Relaxed point defects in ZnHf4N3 (P63/mmc)

Each is one defect in a periodic cell, named by the atoms that it adds and removes. Nearby atoms may have rearranged, and its site needn't be the most stable one. Unless it was free, the lattice is the bulk crystal's, which may come from another functional.

F in place of one N atom (FHf56N41Zn14), relaxed in PBEsol:
112
Lattice="-7.9769 -2.7633 0 6.3815 -5.5265 0 0 0 24.1252" pbc="T T T"
F -1.595 -8.289 -0.001
N -3.179 -5.552 0.002
N -0.016 -5.547 0
N 3.222 -5.531 0
N -4.812 -2.757 0.002
N -1.574 -2.74 0.002
N 1.588 -2.735 0
Hf 1.578 -6.449 1.327
Hf -3.188 -3.683 1.316
Hf 0.01 -3.664 1.328
Hf 3.205 -3.699 1.328
Hf -1.585 -6.328 1.423
Hf -6.281 -3.749 1.423
Hf -1.7 -0.972 1.423
N 0 -7.37 2.592
N -4.765 -4.616 2.628
N -1.592 -4.583 2.628
N 1.598 -4.604 2.606
N 4.792 -4.605 2.592
N -3.208 -1.851 2.628
N 0.001 -1.838 2.592
Hf -3.202 -5.531 3.85
Hf -7.975 -2.762 3.809
Hf -1.582 -2.771 3.85
Hf -4.782 -2.748 3.848
Hf 0.012 -5.531 3.852
Hf 3.193 -5.514 3.853
Hf 1.587 -2.767 3.852
Zn -1.586 -6.479 6.035
Zn 1.607 -6.432 6.044
Zn -6.409 -3.671 6.035
Zn -3.192 -3.682 6.036
Zn 0.012 -3.7 6.044
Zn 3.173 -3.684 6.044
Zn -1.568 -0.898 6.035
Hf -3.187 -5.526 8.23
Hf 0.001 -5.526 8.234
Hf 3.194 -5.526 8.234
Hf -7.975 -2.762 8.248
Hf -4.785 -2.763 8.231
Hf -1.593 -2.761 8.23
Hf 1.597 -2.76 8.234
N 0.005 -7.367 9.474
N -4.783 -4.604 9.469
N -1.594 -4.603 9.469
N 1.598 -4.604 9.471
N 4.787 -4.602 9.473
N -3.189 -1.842 9.47
N 0.001 -1.843 9.473
Hf -1.593 -6.445 10.731
Hf 1.598 -6.447 10.73
Hf -6.379 -3.684 10.731
Hf -3.189 -3.683 10.728
Hf 0.002 -3.683 10.73
Hf 3.193 -3.683 10.73
Hf -1.594 -0.92 10.731
N -3.189 -5.524 12.063
N 0.003 -5.525 12.064
N 3.192 -5.525 12.064
N -7.975 -2.762 12.063
N -4.783 -2.763 12.063
N -1.594 -2.763 12.063
N 1.598 -2.763 12.064
Hf 0.003 -7.367 13.396
Hf -4.784 -4.605 13.397
Hf -1.593 -4.604 13.396
Hf 1.598 -4.604 13.399
Hf 4.788 -4.604 13.396
Hf -3.189 -1.841 13.397
Hf 0.002 -1.842 13.396
N -1.592 -6.444 14.654
N 1.598 -6.445 14.658
N -6.378 -3.685 14.653
N -3.188 -3.683 14.656
N 0.003 -3.684 14.657
N 3.192 -3.684 14.657
N -1.596 -0.92 14.654
Hf -3.188 -5.527 15.893
Hf 0.002 -5.527 15.896
Hf 3.194 -5.525 15.898
Hf -7.975 -2.762 15.879
Hf -4.786 -2.762 15.893
Hf -1.592 -2.761 15.893
Hf 1.597 -2.761 15.896
Zn -0.022 -7.386 18.092
Zn -4.766 -4.606 18.083
Zn -1.602 -4.59 18.083
Zn 1.592 -4.601 18.09
Zn 4.821 -4.611 18.092
Zn -3.199 -1.861 18.083
Zn 0 -1.81 18.092
Hf -3.179 -5.519 20.275
Hf -0.009 -5.515 20.278
Hf 3.191 -5.54 20.276
Hf -7.975 -2.762 20.317
Hf -4.784 -2.774 20.274
Hf -1.602 -2.756 20.274
Hf 1.612 -2.757 20.279
N -1.592 -6.449 21.535
N 1.617 -6.436 21.498
N -6.382 -3.683 21.535
N -3.188 -3.683 21.521
N 0.001 -3.705 21.499
N 3.175 -3.671 21.498
N -1.591 -0.917 21.535
Hf 0.108 -7.315 22.704
Hf 4.69 -4.538 22.703
Hf -0.005 -1.959 22.704
Hf -4.796 -4.588 22.799
Hf -1.601 -4.623 22.8
Hf 1.598 -4.604 22.81
Hf -3.168 -1.838 22.799
